Relaxed structures: La2CoPtGe4

Films of La2CoPtGe4 with (110) faces were cut to different thicknesses. Each has the bulk's composition, and bare surfaces. Indices refer to the conventional cell of the ordered crystal (Amm2). The in-plane lattice was held at the bulk's, and all atoms relaxed.

La2CoPtGe4 (Amm2), relaxed in PBEsol:
{"group": "Amm2", "cell": {"a": 4.307, "b": 4.298, "c": 16.958}, "sites": [["Co", "2a", 0, 0, 0.2083], ["Ge", "2a", 0, 0, 0.3437], ["Ge", "2a", 0, 0, 0.6475], ["Ge", "2b", 0.5, 0, 0.1485], ["Ge", "2b", 0.5, 0, 0.4259], ["La", "2a", 0, 0, 0.9989], ["La", "2b", 0.5, 0, 0.7824], ["Pt", "2b", 0.5, 0, 0.57]]}

The (110) surface of La2CoPtGe4 (Amm2), 4.6 Å film, relaxed in PBEsol:
24
Lattice="16.9577 0 0 0 6.0844 0 0 0 16.0422" pbc="T T F"
Ge 9.932 4.662 6.443
La 8.509 1.523 6.609
Ge 2.437 1.593 6.55
Ge 14.506 1.699 6.614
Ge 14.518 4.356 6.638
La 3.717 4.566 6.645
Pt 7.53 4.541 6.746
Co 4.68 1.499 6.96
La 0.077 3.036 8.021
Ge 6.008 3.036 8.021
Ge 10.945 3.036 8.021
Co 13.201 3.036 8.021
Ge 1.208 6.078 8.021
Ge 6.038 6.078 8.021
La 12.247 6.078 8.021
Pt 15.74 6.078 8.021
Co 4.68 4.573 9.082
Pt 7.53 1.53 9.297
La 3.717 1.505 9.398
Ge 14.518 1.715 9.404
Ge 14.506 4.372 9.428
La 8.509 4.548 9.433
Ge 2.437 4.478 9.492
Ge 9.932 1.409 9.599

The (110) surface of La2CoPtGe4 (Amm2), 4.6 Å film, relaxed in r2SCAN:
24
Lattice="17.0531 0 0 0 6.1498 0 0 0 16.0422" pbc="T T F"
Ge 9.972 4.653 6.422
Ge 2.473 1.554 6.54
La 8.57 1.525 6.578
Ge 14.596 1.733 6.614
Ge 14.607 4.388 6.646
La 3.72 4.594 6.609
Pt 7.569 4.609 6.773
Co 4.712 1.526 6.982
La 0.088 3.068 8.021
Ge 6.042 3.068 8.021
Ge 11.014 3.068 8.021
Co 13.282 3.068 8.021
Ge 1.202 6.143 8.021
Ge 6.045 6.143 8.021
La 12.317 6.143 8.021
Pt 15.808 6.143 8.021
Co 4.712 4.61 9.06
Pt 7.569 1.527 9.269
La 3.72 1.542 9.433
Ge 14.607 1.749 9.396
Ge 14.596 4.403 9.428
Ge 2.473 4.582 9.502
La 8.57 4.612 9.464
Ge 9.972 1.483 9.62

The (110) surface of La2CoPtGe4 (Amm2), 6.1 Å film, relaxed in PBEsol:
32
Lattice="16.9577 0 0 0 6.0844 0 0 0 17.5633" pbc="T T F"
Ge 14.565 1.722 6.204
Ge 14.587 4.327 6.201
Ge 9.473 4.71 6.639
Ge 2.941 1.643 6.946
La 3.967 4.57 6.949
La 8.118 1.493 6.952
Pt 7.136 4.458 7.134
Co 5.172 1.5 7.196
La 12.098 6.082 7.437
Pt 15.906 6.072 7.495
Co 13.162 3.034 7.614
La 0.184 3.014 7.698
Ge 10.886 3.009 7.804
Ge 1.368 6.032 7.909
Ge 5.905 3.018 8.701
Ge 5.947 6.052 8.672
Ge 14.425 1.537 8.891
Ge 14.384 4.571 8.862
Ge 9.847 1.556 9.654
Ge 2.407 4.58 9.76
Co 4.683 4.555 9.949
La 8.663 4.575 9.865
La 3.619 1.507 10.126
Pt 7.427 1.517 10.068
Co 13.651 0.004 10.367
Pt 15.615 3.13 10.43
La 16.597 0.011 10.611
La 12.446 3.019 10.614
Ge 11.42 5.945 10.617
Ge 0.995 2.878 10.924
Ge 6.108 3.262 11.362
Ge 6.086 5.867 11.359

The (110) surface of La2CoPtGe4 (Amm2), 6.1 Å film, relaxed in r2SCAN:
32
Lattice="17.0531 0 0 0 6.1498 0 0 0 17.5633" pbc="T T F"
Ge 14.646 1.762 6.226
Ge 14.675 4.352 6.228
Ge 9.54 4.7 6.608
La 8.189 1.492 6.933
Ge 2.951 1.609 6.91
La 3.978 4.586 6.912
Pt 7.2 4.512 7.136
Co 5.179 1.513 7.209
La 12.17 6.137 7.42
Pt 15.973 6.142 7.515
Co 13.236 3.076 7.638
La 0.198 3.032 7.677
Ge 10.951 3.014 7.793
Ge 1.364 6.066 7.864
Ge 5.963 6.107 8.649
Ge 5.942 3.053 8.676
Ge 14.49 1.564 8.914
Ge 14.468 4.617 8.888
Ge 9.89 1.604 9.699
Ge 2.424 4.657 9.771
Co 4.71 4.594 9.926
La 8.725 4.638 9.886
Pt 7.447 1.528 10.048
La 3.643 1.534 10.143
Co 13.706 0.008 10.354
Pt 15.727 3.158 10.427
La 16.715 0.029 10.63
La 12.504 3.084 10.652
Ge 11.477 6.061 10.653
Ge 1.013 2.97 10.956
Ge 6.149 3.318 11.335
Ge 6.119 5.909 11.338

The (110) surface of La2CoPtGe4 (Amm2), 7.6 Å film, spin-polarized, relaxed in PBEsol:
40
Lattice="16.9577 0 0 0 6.0844 0 0 0 19.0843" pbc="T T F"
Ge 9.759 4.632 6.502
La 8.39 1.481 6.636
Ge 2.678 1.598 6.557
La 3.739 4.545 6.579
Pt 7.356 4.498 6.585
Co 4.93 1.485 6.668
Ge 14.529 1.721 6.733
Ge 14.539 4.312 6.731
Ge 1.322 6.047 7.934
Ge 5.943 3.05 8.007
Ge 10.962 3.044 8.027
Ge 5.964 6.014 8.003
La 12.183 6.05 8.004
Pt 15.83 6.051 8.026
La 0.123 2.999 8.136
Co 13.231 3.013 8.212
La 3.704 1.511 9.542
Pt 7.223 1.511 9.542
Ge 9.662 1.511 9.542
Ge 14.473 1.511 9.542
Ge 2.67 4.553 9.542
Co 4.952 4.553 9.542
La 8.444 4.553 9.542
Ge 14.454 4.553 9.542
La 0.123 0.023 10.948
Co 13.231 0.009 10.872
Ge 5.964 3.092 11.081
La 12.183 3.056 11.08
Pt 15.83 3.055 11.058
Ge 5.943 6.057 11.077
Ge 10.962 6.063 11.057
Ge 1.322 3.06 11.151
Ge 14.529 1.301 12.351
Co 4.93 1.537 12.416
La 8.39 1.541 12.449
Ge 14.539 4.795 12.354
Ge 2.678 1.424 12.527
La 3.739 4.562 12.505
Pt 7.356 4.608 12.499
Ge 9.759 4.474 12.583

The (110) surface of La2CoPtGe4 (Amm2), 7.6 Å film, spin-polarized, relaxed in r2SCAN (doubtful):
40
Lattice="17.0531 0 0 0 6.1498 0 0 0 19.0843" pbc="T T F"
Ge 9.854 4.649 6.432
Ge 2.646 1.585 6.52
La 3.708 4.567 6.523
La 8.436 1.489 6.621
Pt 7.47 4.514 6.585
Co 4.967 1.465 6.718
Ge 14.62 1.723 6.743
Ge 14.612 4.326 6.738
Ge 1.309 6.077 7.905
Ge 11.014 3.025 7.98
Ge 5.988 3.148 8.005
Ge 6.033 5.981 7.987
La 12.229 6.092 7.969
Pt 15.905 6.087 8.014
La 0.148 3.014 8.098
Co 13.308 3.006 8.209
La 3.724 1.527 9.542
Pt 7.197 1.527 9.542
Ge 9.678 1.527 9.542
Ge 14.606 1.527 9.542
Ge 2.652 4.602 9.542
Co 4.937 4.602 9.542
La 8.574 4.602 9.542
Ge 14.521 4.602 9.542
Co 13.308 0.048 10.876
La 0.148 0.04 10.986
Ge 11.014 0.03 11.105
La 12.229 3.113 11.116
Pt 15.905 3.118 11.07
Ge 6.033 3.223 11.098
Ge 5.988 6.057 11.08
Ge 1.309 3.128 11.179
Ge 14.62 1.332 12.341
Ge 14.612 4.878 12.346
Co 4.967 1.589 12.367
La 8.436 1.565 12.463
Pt 7.47 4.69 12.5
Ge 2.646 1.47 12.564
La 3.708 4.638 12.561
Ge 9.854 4.556 12.653
